Crystal record: Lu3CuS3Te2 (P-62m)

Lu3CuS3Te2 was modelled from Sc3CuS3Se2 (P-62m; itself a randomly generated crystal) by replacing Se by Te, then replacing Sc by Lu.

Method
Structure relaxed by PBE in the program GPAW. Also run on that structure: SCAN (GPAW). Relaxed separately: the machine-learned potential PET-OMAD-S and LDA (VASP).

Computing times, on virtual CPUs of a shared server
Method | k-points | One run
PBE (GPAW) | 4×4×8 | 3.5 min on 4 CPUs
LDA (VASP) | 4×4×8 | not given
SCAN (GPAW) | 4×4×8 | 21 min on 8 CPUs
PET-OMAD-S | n/a | under 1 s on 1 CPU
One run is the wall time to compute the 9-atom cell from scratch, at fixed geometry with those k-points, plus any analysis of its bands, orbitals and charges, which differs between methods.

Spin-orbit coupling is left out of the properties listed below, though the crystal holds Te. The formation energy's elemental references include the S8 molecule.

Structure
data_Lu3CuS3Te2
_symmetry_space_group_name_H-M 'P-62m'
_symmetry_Int_Tables_number 189
_cell_length_a 9.38
_cell_length_b 9.38
_cell_length_c 4.301
_cell_angle_alpha 90
_cell_angle_beta 90
_cell_angle_gamma 120
loop_
_atom_site_label
_atom_site_fract_x
_atom_site_fract_y
_atom_site_fract_z
S1 0 0.2374 0.5
Lu1 0 0.3768 0
Cu1 0 0 0.5
Te1 0.3333 0.6667 0

Lu has 2 S at 2.52 and 2 Te at 2.94 Å; Cu has 3 S at 2.23 Å.

Properties
Method | Band gap (eV) | Formation energy (eV/atom) | Volume per atom (Å³) | Highest TO phonon at Γ (cm⁻¹)
PBE | 1.55 | −1.078 | 36.41 | 351
PET-OMAD-S | n/a | −0.941 | 34.96 | 376
SCAN | 1.78 | n/a | n/a | n/a
LDA | 1.35 | −1.027 | 33.88 | n/a

In PBE the gap is direct; the valence edge is mainly Te p.

Stability
At 0 K, PBE finds almost no stiffness against one strain.